Relaxed point defects in ZrGeO4 (I41/a)

Each is one defect in a periodic cell, named by the atoms that it adds and removes. Nearby atoms may have rearranged, and its site needn't be the most stable one. Unless it was free, the lattice is the bulk crystal's, which may come from another functional.

One interstitial Zr atom (Ge16O64Zr17, charge +5, atomic moments summing to 0.9 μB), loosely relaxed in r2SCAN:
97
Lattice="-9.7448 0 0 0 -9.7448 0 -4.8724 -4.8724 10.5954" pbc="T T T"
O -1.16 -6.917 0.413
O -3.715 -0.387 0.415
O -5.934 -6.927 0.476
O -8.476 -5.266 0.486
O -6.149 -2.043 0.483
O -8.69 -0.383 0.475
O -3.67 -5.237 0.555
O -1.205 -2.071 0.555
Zr -4.887 -8.556 1.314
Zr -9.734 -8.496 1.315
Ge -7.256 -6.171 1.375
Zr -9.537 -3.677 1.403
Zr -5.083 -3.634 1.4
Ge -7.366 -1.136 1.376
Ge -2.376 -6.197 1.511
Ge -2.499 -1.112 1.509
O -1.605 -4.633 1.973
O -3.27 -2.674 1.979
O -6.451 -9.639 2.242
O -8.172 -7.413 2.243
O -1.532 -9.605 2.291
O -3.344 -7.449 2.291
O -6.477 -4.86 2.315
O -8.142 -2.449 2.315
O -3.897 -9.84 2.993
O -10.727 -7.211 2.991
O -8.875 -9.623 3.15
O -3.98 -4.87 3.128
O -8.931 -4.763 3.14
O -5.689 -2.545 3.138
O -10.637 -2.439 3.129
O -5.746 -7.43 3.15
Ge -9.687 -10.974 3.99
Ge -4.839 -10.984 4.003
Zr -7.311 -8.527 3.974
Zr -2.438 -8.526 3.977
Ge -9.782 -6.07 4.002
Ge -4.931 -6.079 3.989
Zr -7.309 -3.655 4.001
Zr -2.437 -3.653 3.97
O -3.474 -11.796 4.807
O -11.146 -5.256 4.806
O -8.351 -11.756 4.878
O -6.074 -10.062 4.867
O -8.549 -6.993 4.867
O -6.268 -5.3 4.878
O -10.774 -9.945 5.011
O -3.846 -7.108 5.013
O -3.484 -9.436 5.705
O -11.137 -7.617 5.705
O -3.595 -4.536 5.741
O -8.553 -4.409 5.724
O -6.065 -2.901 5.724
O -11.024 -2.772 5.741
O -8.249 -9.383 6.019
O -6.371 -7.671 6.018
Ge -9.896 -8.647 6.429
Ge -4.725 -8.407 6.431
Zr -7.188 -11.215 6.599
Zr -7.431 -5.84 6.601
Zr -12.148 -10.996 6.663
Zr -12.216 -6.057 6.663
Ge -4.809 -3.723 6.736
Ge -9.809 -3.586 6.734
O -5.769 -9.662 7.391
O -8.851 -7.393 7.39
O -4.01 -12.07 7.493
O -8.867 -12.04 7.526
Ge -7.31 -8.527 7.518
O -10.609 -4.983 7.492
O -5.753 -5.014 7.526
O -10.57 -9.808 7.587
O -4.049 -7.246 7.589
O -11.258 -12.156 8.385
O -6.396 -12.169 8.366
O -13.011 -9.85 8.385
O -11.354 -7.203 8.386
O -13.109 -4.896 8.385
O -8.223 -4.884 8.366
O -7.951 -9.787 8.659
O -6.669 -7.264 8.655
Ge -12.179 -8.529 9.235
Ge -12.183 -13.398 9.273
Ge -7.31 -13.398 9.314
Zr -4.794 -10.997 9.295
Zr -9.69 -10.942 9.311
Zr -9.822 -6.056 9.295
Zr -4.935 -6.11 9.308
O -5.527 -9.27 10.067
O -9.083 -7.771 10.075
O -10.927 -14.257 10.19
O -6.022 -14.259 10.177
O -13.439 -12.542 10.191
O -8.598 -12.537 10.177
O -10.943 -9.401 10.214
O -13.419 -7.654 10.214
Zr -7.31 -8.528 10.447

One interstitial Ge atom (Ge17O64Zr16, charge +4), loosely relaxed in r2SCAN:
97
Lattice="-9.7448 0 0 0 -9.7448 0 -4.8724 -4.8724 10.5954" pbc="T T T"
O -1.142 -6.991 0.408
O -6.119 -6.828 0.385
O -3.628 -5.394 0.393
O -8.608 -5.219 0.415
O -1.01 -2.118 0.382
O -8.724 -0.339 0.381
O -5.816 -2.1 0.621
O -3.916 -0.365 0.621
Ge -7.473 -1.377 1.048
Ge -2.262 -1.09 1.06
Zr -5.013 -8.255 1.224
Zr -4.721 -3.953 1.221
Zr -9.737 -8.508 1.326
Zr -9.744 -3.695 1.327
Ge -2.358 -6.195 1.413
Ge -7.375 -6.013 1.401
O -6.407 -9.842 2.014
O -3.33 -2.365 2.021
Ge -4.869 -1.232 2.026
O -1.599 -9.672 2.217
O -3.314 -7.496 2.172
O -8.149 -7.416 2.181
O -1.595 -4.777 2.177
O -6.426 -4.712 2.168
O -8.139 -2.529 2.214
O -10.671 -7.332 3.034
O -5.765 -7.338 3.048
O -8.826 -4.852 3.046
O -8.902 -9.645 3.078
O -3.977 -4.863 3.051
O -10.587 -2.546 3.075
O -4.174 -9.825 3.266
O -5.567 -2.375 3.271
Ge -9.743 -10.97 3.948
Ge -9.744 -6.099 3.938
Zr -2.452 -8.593 3.96
Zr -7.365 -8.509 3.984
Ge -4.872 -6.101 4.021
Zr -2.378 -3.687 3.982
Zr -7.291 -3.607 3.956
Ge -4.872 -10.972 4.664
O -8.439 -11.812 4.841
O -11.047 -10.131 4.844
O -3.583 -7.021 4.836
O -8.467 -6.939 4.839
O -11.019 -5.255 4.839
O -6.156 -5.174 4.836
O -3.382 -11.878 4.897
O -6.358 -10.062 4.899
O -5.939 -12.363 5.72
O -3.804 -9.577 5.721
O -8.499 -9.356 5.735
O -11.115 -7.736 5.715
O -6.136 -7.615 5.695
O -3.599 -4.577 5.698
O -8.364 -4.456 5.721
O -10.989 -2.842 5.733
Zr -12.099 -11.024 6.644
Zr -7.39 -10.919 6.644
Ge -9.778 -8.506 6.606
Zr -12.166 -6.108 6.586
Zr -7.315 -6.087 6.588
Ge -9.708 -3.69 6.604
Ge -4.939 -8.511 6.668
Ge -4.802 -3.684 6.666
O -8.887 -12.13 7.505
O -3.971 -12.109 7.516
O -10.61 -9.8 7.513
O -5.776 -9.827 7.52
O -3.978 -7.285 7.524
O -8.895 -7.215 7.455
O -10.58 -4.987 7.453
O -5.752 -4.917 7.522
O -6.414 -7.253 8.315
O -13.063 -4.945 8.316
O -11.317 -12.119 8.375
O -6.457 -12.132 8.388
O -13.032 -9.815 8.39
O -8.17 -9.829 8.376
O -11.291 -7.22 8.375
O -8.182 -4.98 8.378
Ge -12.225 -13.399 9.222
Ge -7.36 -13.389 9.226
Zr -9.741 -10.975 9.203
Ge -12.114 -8.559 9.211
Ge -7.253 -8.548 9.213
Zr -9.735 -6.101 9.182
Zr -4.867 -6.1 9.189
Zr -4.871 -10.972 9.256
O -10.966 -14.303 10.104
O -13.544 -12.596 10.114
O -8.716 -12.622 10.1
O -5.941 -9.351 10.116
O -10.776 -9.337 10.105
O -8.516 -7.656 10.103
O -6.277 -14.42 10.245
O -13.192 -7.525 10.24

One interstitial Ge atom (Ge17O64Zr16, charge +2), loosely relaxed in r2SCAN:
97
Lattice="-9.7448 0 0 0 -9.7448 0 -4.8724 -4.8724 10.5954" pbc="T T T"
O -0.963 -7.077 0.34
O -3.918 -4.918 0.409
O -8.589 -0.384 0.444
O -3.714 -0.357 0.425
O -5.924 -6.912 0.488
O -8.777 -5.22 0.48
O -5.944 -2.076 0.46
Ge -2.524 -3.696 0.63
O -1.32 -2.123 0.607
Ge -7.426 -6.189 1.138
Zr -9.692 -8.552 1.322
Zr -4.907 -8.548 1.339
Ge -7.237 -1.169 1.283
Zr -5.283 -3.806 1.427
Zr -9.541 -3.513 1.419
Ge -2.403 -6.419 1.455
Ge -2.584 -1.084 1.589
O -1.55 -4.398 2.036
O -3.387 -2.697 1.987
O -6.417 -9.679 2.236
O -8.167 -7.397 2.218
O -1.487 -9.636 2.273
O -3.347 -7.813 2.344
O -6.679 -4.942 2.26
O -8.052 -2.436 2.261
O -3.838 -10.082 3.023
O -10.654 -7.32 3.04
O -8.862 -9.638 3.134
O -5.697 -7.451 3.134
O -4.05 -4.851 3.112
O -9.008 -4.684 3.162
O -5.734 -2.623 3.166
O -10.639 -2.381 3.163
Ge -9.714 -10.902 4.038
Zr -2.426 -8.578 4.028
Zr -7.295 -8.514 3.981
Ge -9.736 -6.104 3.963
Ge -4.866 -6.144 4.014
Zr -7.35 -3.696 4.036
Zr -2.405 -3.695 3.992
Ge -4.896 -11.085 4.067
O -8.43 -6.915 4.837
O -11.074 -5.273 4.807
O -3.57 -11.927 4.912
O -8.446 -11.836 4.883
O -6.139 -10.11 4.859
O -3.587 -7.005 4.915
O -6.148 -5.228 4.869
O -10.997 -10.099 4.977
O -3.618 -9.458 5.71
O -8.446 -9.422 5.715
O -10.993 -7.655 5.733
O -6.148 -7.63 5.718
O -6.127 -2.787 5.729
O -8.44 -4.492 5.762
O -3.539 -4.549 5.755
O -11.071 -2.863 5.785
Zr -7.353 -11.038 6.596
Ge -9.757 -8.597 6.585
Ge -4.834 -8.483 6.561
Zr -12.14 -6.097 6.626
Zr -7.239 -6.008 6.589
Ge -4.812 -3.632 6.59
Zr -12.176 -11 6.661
Ge -9.749 -3.671 6.654
O -8.925 -12.119 7.519
O -4.048 -12.082 7.546
O -5.905 -9.605 7.514
O -8.694 -7.424 7.48
O -3.901 -7.302 7.528
O -10.52 -5.035 7.498
O -5.662 -4.902 7.481
O -10.669 -9.772 7.571
O -8.233 -9.958 8.295
O -6.337 -7.054 8.283
O -11.3 -12.105 8.388
O -6.478 -12.09 8.376
O -13.133 -9.833 8.362
O -11.25 -7.235 8.409
O -12.99 -4.94 8.393
O -8.131 -4.925 8.394
Ge -7.281 -8.505 8.587
Ge -12.259 -8.503 9.159
Zr -4.832 -6.029 9.246
Ge -12.12 -13.407 9.268
Ge -7.286 -13.385 9.314
Zr -4.931 -10.984 9.298
Zr -9.765 -10.929 9.301
Zr -9.662 -6.101 9.278
O -8.357 -7.674 9.89
O -6.238 -9.284 9.976
O -5.97 -14.287 10.134
O -10.864 -14.295 10.153
O -8.557 -12.479 10.207
O -13.268 -12.447 10.229
O -11.152 -9.45 10.206
O -13.493 -7.642 10.15

One interstitial Ge atom (Ge17O64Zr16, charge +3, atomic moments summing to 0.9 μB), loosely relaxed in r2SCAN:
97
Lattice="-9.7448 0 0 0 -9.7448 0 -4.8724 -4.8724 10.5954" pbc="T T T"
O -1.071 -6.96 0.417
O -3.728 -0.381 0.419
O -5.96 -6.921 0.472
O -8.717 -5.211 0.459
O -3.711 -5.097 0.536
O -5.938 -2.092 0.467
O -8.61 -0.377 0.453
Ge -2.472 -3.664 0.608
O -1.319 -2.115 0.607
Ge -7.418 -6.189 1.191
Zr -9.718 -8.542 1.322
Zr -4.909 -8.547 1.321
Ge -7.238 -1.17 1.264
Zr -5.205 -3.82 1.411
Zr -9.503 -3.52 1.412
Ge -2.346 -6.325 1.576
Ge -2.595 -1.074 1.592
O -1.549 -4.508 1.996
O -3.347 -2.713 2.003
O -6.429 -9.675 2.226
O -8.189 -7.396 2.229
O -6.638 -4.917 2.242
O -1.516 -9.607 2.265
O -3.337 -7.695 2.29
O -8.058 -2.419 2.269
O -3.855 -10.026 2.999
O -10.69 -7.254 3.034
O -8.901 -9.624 3.125
O -5.698 -7.458 3.122
O -4.027 -4.872 3.129
O -8.981 -4.701 3.142
O -5.706 -2.633 3.138
O -10.643 -2.421 3.141
Ge -4.898 -11.069 4.039
Ge -9.728 -10.922 4.017
Zr -2.429 -8.564 4.032
Zr -7.303 -8.532 3.98
Ge -4.88 -6.154 4.02
Ge -9.726 -6.084 3.993
Zr -7.332 -3.68 4.028
Zr -2.425 -3.688 4.018
O -6.146 -10.119 4.846
O -8.444 -6.937 4.849
O -11.07 -5.254 4.824
O -3.564 -11.897 4.881
O -8.457 -11.838 4.874
O -11.016 -10.102 4.939
O -3.593 -7.004 4.92
O -6.161 -5.232 4.86
O -8.441 -9.429 5.717
O -3.618 -9.446 5.711
O -10.999 -7.658 5.724
O -6.153 -7.628 5.715
O -8.456 -4.509 5.74
O -6.131 -2.792 5.722
O -3.544 -4.53 5.768
O -11.071 -2.849 5.781
Zr -7.356 -11.046 6.589
Ge -9.76 -8.601 6.574
Ge -4.835 -8.47 6.559
Zr -12.155 -6.095 6.636
Zr -7.247 -6.01 6.589
Ge -9.76 -3.686 6.64
Ge -4.825 -3.627 6.608
Zr -12.179 -10.993 6.652
O -8.917 -12.15 7.514
O -4.059 -12.055 7.533
O -10.654 -9.802 7.541
O -5.908 -9.599 7.506
O -8.693 -7.45 7.495
O -3.93 -7.281 7.537
O -10.527 -5.044 7.499
O -5.676 -4.901 7.489
O -8.218 -9.995 8.315
O -6.374 -7.04 8.314
O -11.319 -12.117 8.394
O -6.471 -12.092 8.388
O -13.111 -9.825 8.385
O -11.253 -7.243 8.396
O -13.006 -4.938 8.395
O -8.14 -4.949 8.393
Ge -7.294 -8.517 8.566
Ge -12.215 -8.515 9.193
Ge -12.158 -13.402 9.285
Ge -7.305 -13.393 9.294
Zr -9.76 -10.982 9.274
Zr -4.931 -10.961 9.286
Zr -9.681 -6.107 9.277
Zr -4.842 -6.027 9.251
O -8.425 -7.771 9.922
O -6.189 -9.244 9.958
O -5.971 -14.241 10.144
O -10.897 -14.305 10.161
O -13.356 -12.463 10.219
O -8.591 -12.519 10.187
O -11.002 -9.419 10.175
O -13.449 -7.632 10.171

O in place of one Zr atom (Ge16O65Zr15, charge +4, atomic moments summing to 1.8 μB), loosely relaxed in r2SCAN:
96
Lattice="-9.7448 0 0 0 -9.7448 0 -4.8724 -4.8724 10.5954" pbc="T T T"
O -8.402 -0.608 0.142
O -5.978 -6.934 0.405
O -3.778 -5.177 0.405
O -5.92 -2.051 0.409
O -1.033 -2.118 0.431
O -8.645 -5.284 0.493
O -3.803 -0.346 0.454
O -1.166 -6.932 0.818
Ge -6.971 -5.571 0.854
Ge -2.332 -1.117 1.077
Zr -4.92 -8.529 1.304
Zr -4.701 -3.445 1.298
Ge -7.226 -1.265 1.305
Zr -9.717 -3.64 1.359
Ge -2.718 -5.901 1.619
O -9.989 -7.234 1.787
O -9.883 -9.607 2.032
O -3.161 -2.391 2.141
O -6.638 -9.587 2.192
O -6.283 -4.653 2.173
O -1.566 -4.704 2.212
O -8.089 -2.509 2.194
O -1.554 -9.673 2.323
O -3.328 -7.424 2.266
O -3.89 -4.928 2.993
O -4.026 -9.607 3.098
O -5.861 -7.379 3.056
O -10.52 -7.124 3.078
O -8.769 -4.741 3.062
O -10.538 -2.55 3.128
O -5.594 -2.46 3.089
O -9.205 -9.702 3.263
Ge -4.92 -6.119 3.919
Zr -7.187 -3.589 3.93
Zr -2.413 -3.608 3.946
Ge -4.765 -10.934 4.013
Zr -7.227 -8.638 4.063
Zr -2.503 -8.497 4.072
Ge -9.533 -5.787 4.247
Ge -9.872 -11.2 4.34
O -8.349 -7.005 4.735
O -11.098 -5.209 4.821
O -6.151 -5.228 4.819
O -8.303 -11.814 4.861
O -3.477 -11.786 4.862
O -6.107 -10.146 4.886
O -3.635 -6.933 4.86
O -11.107 -10.079 4.954
O -8.587 -4.648 5.622
O -8.46 -9.44 5.714
O -3.585 -9.362 5.748
O -6.146 -7.716 5.732
O -10.994 -7.617 5.655
O -3.559 -4.461 5.674
O -10.811 -2.688 5.672
O -6.155 -2.851 5.788
Ge -9.739 -8.521 6.575
Zr -7.26 -6.141 6.605
Zr -12.212 -6.042 6.582
Zr -7.227 -10.988 6.661
Zr -12.175 -10.947 6.665
Ge -4.871 -8.542 6.673
Ge -9.685 -3.684 6.698
Ge -4.826 -3.679 6.65
O -8.877 -7.207 7.414
O -8.813 -12.113 7.502
O -4.017 -12.07 7.472
O -5.712 -9.842 7.532
O -10.605 -9.747 7.538
O -3.963 -7.277 7.532
O -5.731 -4.977 7.489
O -10.643 -4.941 7.468
O -11.271 -12.125 8.327
O -11.29 -7.178 8.342
O -13.08 -4.886 8.256
O -8.231 -4.872 8.261
O -13.039 -9.84 8.383
O -8.137 -9.836 8.374
O -6.429 -7.277 8.353
O -6.408 -12.141 8.527
Ge -12.209 -8.457 9.106
Ge -12.179 -13.413 9.225
Zr -9.668 -10.999 9.204
Zr -9.722 -6.064 9.209
Zr -4.917 -6.055 9.215
Ge -7.348 -13.444 9.287
Zr -4.792 -11.05 9.292
Ge -7.232 -8.589 9.267
O -10.851 -14.231 10.102
O -13.433 -12.567 10.112
O -11.024 -9.403 10.14
O -13.44 -7.654 10.144
O -8.521 -7.637 10.089
O -8.586 -12.524 10.178
O -5.97 -9.461 10.178
O -6.27 -4.752 10.21

O in place of one Zr atom (Ge16O65Zr15, charge -2), loosely relaxed in r2SCAN:
96
Lattice="-9.7448 0 0 0 -9.7448 0 -4.8724 -4.8724 10.5954" pbc="T T T"
O -1.418 -7.03 0.125
O -8.307 -0.35 0.062
O -6.069 -6.952 0.503
O -8.675 -5.267 0.511
O -3.767 -5.244 0.456
O -1.031 -2.077 0.473
O -5.914 -2.034 0.468
O -3.723 -0.335 0.466
Ge -2.423 -1.286 1.191
Ge -7.304 -1.197 1.22
Zr -4.911 -8.534 1.334
Ge -2.429 -6.16 1.265
Zr -9.719 -3.66 1.324
Zr -4.876 -3.669 1.308
Ge -7.402 -6.152 1.376
O -9.935 -9.613 1.984
O -3.255 -2.552 2.148
O -8.144 -2.467 2.148
O -6.598 -9.606 2.192
O -3.347 -7.398 2.175
O -1.574 -4.862 2.15
O -6.481 -4.792 2.17
O -1.613 -9.745 2.304
O -8.214 -7.185 2.547
O -4.009 -9.674 3.067
O -5.703 -7.461 3.134
O -4.051 -4.804 3.077
O -10.628 -2.578 3.106
O -5.676 -2.508 3.091
O -9.199 -9.786 3.227
O -10.783 -7.313 3.171
O -8.907 -4.693 3.156
Ge -9.711 -6.119 3.88
Ge -4.907 -6.099 3.947
Zr -2.457 -3.72 3.927
Zr -7.263 -3.635 3.942
Ge -4.835 -10.958 4
Zr -7.368 -8.475 3.986
Zr -2.457 -8.452 4.001
Ge -9.925 -11.211 4.283
O -8.346 -11.786 4.826
O -3.486 -11.793 4.816
O -6.163 -10.095 4.826
O -6.23 -5.278 4.8
O -11.016 -5.206 4.829
O -11.119 -10.073 4.942
O -3.608 -6.897 4.865
O -8.586 -6.966 5.001
O -8.473 -9.404 5.719
O -6.223 -7.668 5.748
O -3.554 -4.441 5.699
O -6.089 -2.796 5.688
O -10.841 -2.682 5.669
O -3.636 -9.365 5.751
O -11.114 -7.672 5.812
O -8.372 -4.443 5.774
Zr -7.249 -10.976 6.615
Ge -9.737 -8.487 6.59
Ge -4.906 -8.486 6.642
Zr -12.177 -6.033 6.598
Zr -12.197 -10.91 6.673
Zr -7.331 -6.054 6.658
Ge -9.67 -3.64 6.69
Ge -4.843 -3.643 6.665
O -5.693 -5.004 7.427
O -8.882 -12.004 7.477
O -4.036 -12.017 7.454
O -10.591 -9.767 7.52
O -5.743 -9.8 7.509
O -3.997 -7.21 7.491
O -10.569 -4.96 7.451
O -8.886 -7.251 7.557
O -13.076 -4.792 8.225
O -6.405 -12.212 8.264
O -11.304 -12.159 8.37
O -8.133 -9.851 8.419
O -13.016 -9.818 8.399
O -6.432 -7.23 8.373
O -11.357 -7.122 8.437
O -8.187 -4.838 8.391
Ge -12.175 -8.494 9.237
Ge -7.262 -8.539 9.25
Zr -9.775 -10.954 9.266
Zr -4.886 -11.028 9.312
Zr -9.692 -6.058 9.264
Zr -4.821 -6.028 9.273
Ge -12.217 -13.446 9.364
Ge -7.252 -13.302 9.418
O -10.79 -14.228 10.104
O -8.722 -12.548 10.112
O -13.394 -12.395 10.118
O -10.87 -9.332 10.128
O -6.132 -4.72 10.106
O -5.97 -9.356 10.152
O -13.484 -7.727 10.15
O -8.492 -7.619 10.176

O in place of one Zr atom (Ge16O65Zr15, charge -4), loosely relaxed in r2SCAN:
96
Lattice="-9.7448 0 0 0 -9.7448 0 -4.8724 -4.8724 10.5954" pbc="T T T"
O -8.347 -0.366 0.077
O -6.111 -6.959 0.503
O -8.675 -5.275 0.512
O -3.798 -5.276 0.505
O -1.049 -2.071 0.465
O -5.942 -2.034 0.484
O -3.704 -0.386 0.522
O -1.218 -9.34 0.851
Zr -4.888 -8.54 1.344
Ge -2.433 -6.177 1.28
Zr -9.733 -3.657 1.316
Zr -4.822 -3.616 1.34
Ge -7.314 -1.156 1.253
Ge -7.367 -6.082 1.42
Ge -2.267 -1.094 1.389
O -6.507 -9.592 2.148
O -1.543 -4.894 2.139
O -8.146 -2.454 2.144
O -3.183 -2.55 2.133
O -3.278 -7.464 2.166
O -6.458 -4.727 2.19
O -8.229 -7.114 2.55
O -1.66 -10.162 2.943
O -4.103 -9.579 3.119
O -5.708 -7.389 3.086
O -4.017 -4.803 3.101
O -8.873 -4.701 3.15
O -5.666 -2.483 3.098
O -8.784 -9.709 3.197
O -10.761 -7.354 3.166
O -10.502 -2.684 3.183
Ge -9.669 -6.153 3.828
Ge -9.851 -10.906 3.912
Zr -2.408 -3.683 3.947
Ge -4.826 -10.938 4.001
Zr -7.383 -8.508 3.958
Zr -2.389 -8.533 4.024
Ge -4.901 -6.086 3.981
Zr -7.304 -3.589 3.965
O -8.484 -11.8 4.847
O -3.446 -11.741 4.797
O -6.247 -5.259 4.809
O -10.98 -5.229 4.812
O -6.151 -10.106 4.855
O -3.603 -6.921 4.867
O -8.582 -6.98 5.004
O -10.772 -9.992 5.2
O -6.156 -7.634 5.747
O -3.606 -4.471 5.689
O -6.099 -2.801 5.669
O -3.559 -9.392 5.775
O -11.127 -7.657 5.839
O -8.369 -4.448 5.799
O -11.079 -2.826 5.784
O -8.314 -9.327 5.862
Zr -7.3 -10.989 6.582
Ge -9.762 -8.557 6.554
Ge -4.875 -8.521 6.607
Zr -12.155 -6.016 6.581
Ge -9.727 -3.636 6.614
Zr -12.135 -10.965 6.692
Zr -7.348 -6.098 6.655
Ge -4.876 -3.658 6.667
O -4.038 -12.028 7.424
O -8.939 -12.037 7.482
O -5.734 -9.808 7.493
O -8.913 -7.272 7.541
O -3.985 -7.242 7.497
O -10.529 -4.981 7.463
O -5.695 -5.025 7.46
O -10.61 -9.71 7.657
O -6.406 -12.23 8.186
O -13.053 -4.83 8.233
O -11.339 -12.134 8.435
O -13.018 -9.835 8.41
O -6.46 -7.232 8.397
O -8.102 -9.938 8.474
O -11.367 -7.108 8.465
O -8.132 -4.888 8.454
Ge -12.133 -8.523 9.225
Zr -4.757 -6.143 9.244
Ge -7.319 -13.231 9.344
Zr -4.887 -11.013 9.278
Zr -9.81 -10.942 9.313
Ge -7.287 -8.558 9.257
Zr -9.679 -6.08 9.295
Ge -12.24 -13.46 9.393
O -5.995 -14.301 9.988
O -10.8 -14.242 10.104
O -8.773 -12.57 10.107
O -13.476 -12.433 10.072
O -5.952 -9.325 10.141
O -13.465 -7.756 10.133
O -8.598 -7.719 10.128
O -10.901 -9.354 10.199
O -6.382 -11.819 10.592

O in place of one Zr atom (Ge16O65Zr15, charge -6), loosely relaxed in r2SCAN:
96
Lattice="-9.7448 0 0 0 -9.7448 0 -4.8724 -4.8724 10.5954" pbc="T T T"
O -8.318 -0.434 0.11
O -1.367 -6.866 0.188
O -3.813 -0.298 0.292
O -0.927 -2.007 0.418
O -6.06 -6.953 0.465
O -8.67 -5.277 0.501
O -3.75 -5.297 0.533
O -6.004 -2.052 0.516
Zr -4.83 -8.564 1.227
Zr -9.77 -3.624 1.275
Ge -1.891 -0.618 1.29
Ge -2.351 -6.152 1.447
Ge -7.378 -6.143 1.371
Zr -4.822 -3.639 1.38
Ge -7.375 -1.166 1.414
O -10.169 -9.12 1.739
O -6.317 -9.616 2.101
O -3.28 -7.536 2.128
O -1.656 -4.621 2.109
O -8.117 -2.685 2.076
O -6.468 -4.829 2.211
O -8.135 -7.311 2.423
O -3.445 -2.586 2.361
O -8.257 -10.198 3.099
O -3.998 -9.627 3.144
O -10.412 -9.27 3.139
O -5.656 -7.446 3.128
O -10.996 -6.938 3.05
O -4.011 -4.899 3.113
O -8.954 -4.76 3.132
O -10.574 -2.455 3.126
O -5.822 -2.509 3.141
Ge -4.842 -10.977 3.906
Zr -7.32 -8.525 3.865
Zr -7.368 -3.669 3.944
Zr -2.485 -3.564 3.906
Ge -9.718 -10.864 3.962
Zr -2.428 -8.514 3.984
Ge -9.798 -6.065 3.978
Ge -4.91 -6.118 4.011
O -6.264 -5.289 4.827
O -8.537 -11.905 4.913
O -3.613 -11.79 4.907
O -6.104 -10.124 4.867
O -8.574 -6.992 4.903
O -3.596 -6.938 4.891
O -11.049 -5.161 4.909
O -11.05 -10.182 5.053
O -8.486 -9.417 5.689
O -11.059 -7.663 5.73
O -6.209 -7.684 5.738
O -8.47 -4.529 5.747
O -3.661 -4.506 5.676
O -6.219 -2.859 5.724
O -3.548 -9.347 5.786
O -11.153 -2.852 5.807
Zr -7.317 -11.009 6.579
Ge -9.769 -8.546 6.584
Ge -4.903 -8.544 6.606
Zr -7.359 -6.11 6.632
Zr -12.201 -6.038 6.598
Ge -9.783 -3.663 6.603
Ge -4.906 -3.667 6.631
Zr -12.203 -10.98 6.68
O -5.737 -5.014 7.443
O -8.962 -12.065 7.455
O -4.1 -12.08 7.473
O -5.767 -9.837 7.477
O -8.912 -7.287 7.512
O -4.051 -7.225 7.472
O -10.579 -5.009 7.468
O -10.616 -9.773 7.561
O -13.067 -4.856 8.235
O -6.494 -12.197 8.278
O -8.208 -4.927 8.309
O -11.358 -12.118 8.412
O -13.053 -9.863 8.396
O -8.154 -9.866 8.399
O -11.379 -7.198 8.39
O -6.502 -7.225 8.377
Ge -12.174 -8.557 9.231
Ge -12.258 -13.438 9.347
Ge -7.364 -13.403 9.271
Zr -9.787 -10.95 9.305
Zr -4.949 -11.047 9.338
Ge -7.323 -8.534 9.264
Zr -9.738 -6.08 9.335
Zr -4.803 -6.102 9.283
O -10.834 -14.202 10.035
O -8.689 -12.525 10.042
O -6.148 -4.658 10.041
O -13.47 -12.451 10.093
O -10.9 -9.383 10.145
O -5.967 -9.295 10.091
O -13.501 -7.78 10.07
O -8.625 -7.727 10.155

O in place of one Zr atom (Ge16O65Zr15, charge -1, atomic moments summing to 0.9 μB), loosely relaxed in r2SCAN:
96
Lattice="-9.7448 0 0 0 -9.7448 0 -4.8724 -4.8724 10.5954" pbc="T T T"
O -1.413 -7.049 0.122
O -8.439 -0.379 0.224
O -3.756 -5.227 0.442
O -6.064 -6.937 0.491
O -8.667 -5.285 0.502
O -0.995 -2.103 0.475
O -5.916 -2.037 0.465
O -3.777 -0.316 0.46
Ge -2.497 -1.39 1.028
Ge -2.431 -6.164 1.244
Zr -4.924 -8.519 1.336
Zr -9.708 -3.693 1.327
Zr -4.902 -3.688 1.319
Ge -7.291 -1.216 1.258
Ge -7.406 -6.171 1.379
O -10.005 -9.527 1.992
O -3.269 -2.561 2.146
O -6.583 -9.624 2.224
O -3.323 -7.413 2.166
O -1.57 -4.892 2.153
O -6.49 -4.801 2.17
O -8.135 -2.499 2.166
O -1.602 -9.846 2.264
O -8.193 -7.232 2.536
O -9.238 -9.871 3.092
O -3.997 -9.671 3.068
O -5.685 -7.446 3.141
O -4.056 -4.814 3.075
O -10.633 -2.627 3.107
O -5.683 -2.506 3.087
O -10.747 -7.362 3.195
O -8.903 -4.722 3.153
Ge -9.726 -6.122 3.9
Zr -2.475 -3.74 3.921
Zr -7.276 -3.636 3.939
Ge -4.832 -10.956 3.989
Zr -7.329 -8.446 4.003
Zr -2.476 -8.444 4.004
Ge -4.905 -6.09 3.972
Ge -9.977 -11.284 4.323
O -3.491 -11.796 4.821
O -8.342 -11.742 4.791
O -6.142 -10.08 4.836
O -6.219 -5.257 4.82
O -11.024 -5.209 4.834
O -11.111 -10.06 4.913
O -3.601 -6.892 4.874
O -8.558 -6.937 5.003
O -8.469 -9.376 5.701
O -6.207 -7.649 5.744
O -3.554 -4.442 5.724
O -6.103 -2.777 5.683
O -10.829 -2.678 5.679
O -3.626 -9.353 5.76
O -11.106 -7.663 5.816
O -8.376 -4.419 5.766
Zr -7.244 -10.954 6.606
Ge -9.727 -8.472 6.598
Ge -4.9 -8.475 6.648
Zr -12.174 -6.035 6.611
Ge -4.864 -3.629 6.649
Zr -12.206 -10.89 6.666
Zr -7.327 -6.032 6.666
Ge -9.651 -3.63 6.718
O -5.687 -4.984 7.442
O -8.871 -11.974 7.469
O -4.015 -12.043 7.466
O -10.586 -9.761 7.506
O -5.734 -9.791 7.51
O -3.987 -7.208 7.499
O -10.583 -4.931 7.466
O -8.881 -7.234 7.57
O -6.408 -12.192 8.265
O -11.279 -12.13 8.34
O -13.043 -4.846 8.31
O -13.006 -9.826 8.397
O -8.14 -9.806 8.407
O -6.413 -7.222 8.363
O -11.339 -7.131 8.428
O -8.203 -4.813 8.378
Ge -12.169 -8.495 9.23
Ge -7.233 -8.528 9.241
Ge -12.192 -13.37 9.305
Zr -4.881 -11.035 9.309
Zr -9.754 -10.927 9.266
Zr -9.718 -6.026 9.255
Zr -4.822 -6.033 9.287
Ge -7.255 -13.292 9.415
O -10.869 -14.238 10.129
O -8.738 -12.547 10.105
O -13.396 -12.415 10.118
O -10.846 -9.312 10.116
O -13.467 -7.728 10.147
O -6.192 -4.762 10.106
O -5.968 -9.372 10.151
O -8.4 -7.538 10.207
